Relaxed crystal structures

Ca2Mg(BO3)2 (R-3m), relaxed in r2SCAN:
{"group": "R-3m", "cell": {"a": 5.051, "c": 15.737}, "sites": [["Ca", "6c", 0, 0, 0.2125], ["Mg", "3a", 0, 0, 0], ["B", "6c", 0, 0, 0.4172], ["O", "18h", 0.1767, -0.1767, 0.0848]]}

K2Mg(CO3)2 (R-3m), relaxed in r2SCAN:
{"group": "R-3m", "cell": {"a": 5.153, "c": 17.186}, "sites": [["K", "6c", 0, 0, 0.2103], ["Mg", "3a", 0, 0, 0], ["C", "6c", 0, 0, 0.404], ["O", "18h", 0.189, -0.189, 0.0719]]}

K3NaMgCl6 (R-3c), relaxed in r2SCAN:
{"group": "R-3c", "cell": {"a": 12.022, "c": 13.852}, "sites": [["K", "18e", 0.376, 0, 0.25], ["Na", "6a", 0, 0, 0.25], ["Mg", "6b", 0, 0, 0], ["Cl", "36f", 0.1801, 0.0269, 0.1081]]}

Cs4MgBr6 (R-3c), relaxed in r2SCAN:
{"group": "R-3c", "cell": {"a": 13.483, "c": 17.222}, "sites": [["Cs", "18e", 0.3668, 0, 0.25], ["Cs", "6a", 0, 0, 0.25], ["Mg", "6b", 0, 0, 0], ["Br", "36f", 0.176, 0.0211, 0.0916]]}

Cs4MgI3Br3 (R3c), relaxed in r2SCAN:
{"group": "R3c", "cell": {"a": 14.047, "c": 17.923}, "sites": [["Cs", "18b", 0.3757, -0.0069, 0.25], ["Cs", "6a", 0, 0, 0.2368], ["Mg", "6a", 0, 0, 0], ["Br", "18b", 0.1707, 0.0247, 0.0815], ["I", "18b", -0.1879, -0.0297, -0.1034]]}

Rb4MgI6 (R-3c), relaxed in r2SCAN:
{"group": "R-3c", "cell": {"a": 14.021, "c": 17.445}, "sites": [["Rb", "18e", 0.3783, 0, 0.25], ["Rb", "6a", 0, 0, 0.25], ["Mg", "6b", 0, 0, 0], ["I", "36f", 0.1878, 0.0312, 0.0985]]}

Cs4MgIBr5 (Cc), relaxed in r2SCAN:
{"group": "Cc", "cell": {"a": 14.145, "b": 13.502, "c": 17.445, "beta": 145.72}, "sites": [["Cs", "4a", -0.0163, -0.023, 0.7361], ["Cs", "4a", 0, 0.3668, 0.75], ["Cs", "4a", 0.561, -0.1828, 0.1122], ["Cs", "4a", -0.5699, -0.1783, -0.612], ["Mg", "4a", -0.0082, 0.0031, -0.0046], ["I", "4a", 0.2479, -0.1166, 0.072], ["Br", "4a", -0.2293, 0.1053, -0.0708], ["Br", "4a", 0.0348, 0.1561, -0.0769], ["Br", "4a", -0.0376, -0.1572, 0.0732], ["Br", "4a", -0.2624, -0.0717, -0.2636], ["Br", "4a", 0.257, 0.0709, 0.2598]]}

Cs4MgBr6 (P4/mnc), relaxed in r2SCAN:
{"group": "P4/mnc", "cell": {"a": 9.557, "c": 10.163}, "sites": [["Cs", "8g", 0.159, 0.659, 0.25], ["Mg", "2a", 0, 0, 0], ["Br", "4e", 0, 0, 0.2595], ["Br", "8h", 0.1004, 0.2777, 0]]}

Cs4MgBr6 (I4/mcm), relaxed in r2SCAN:
{"group": "I4/mcm", "cell": {"a": 9.68, "c": 42.001}, "sites": [["Cs", "8h", 0.6605, 0.1605, 0], ["Cs", "8f", 0, 0, 0.0925], ["Cs", "16l", 0.1693, 0.6693, 0.1867], ["Mg", "8g", 0, 0.5, 0.093], ["Br", "4c", 0, 0, 0], ["Br", "16l", 0.1449, 0.6449, 0.0574], ["Br", "16l", 0.6431, 0.1431, 0.1291], ["Br", "8f", 0, 0, 0.1823], ["Br", "4b", 0, 0.5, 0.25]]}
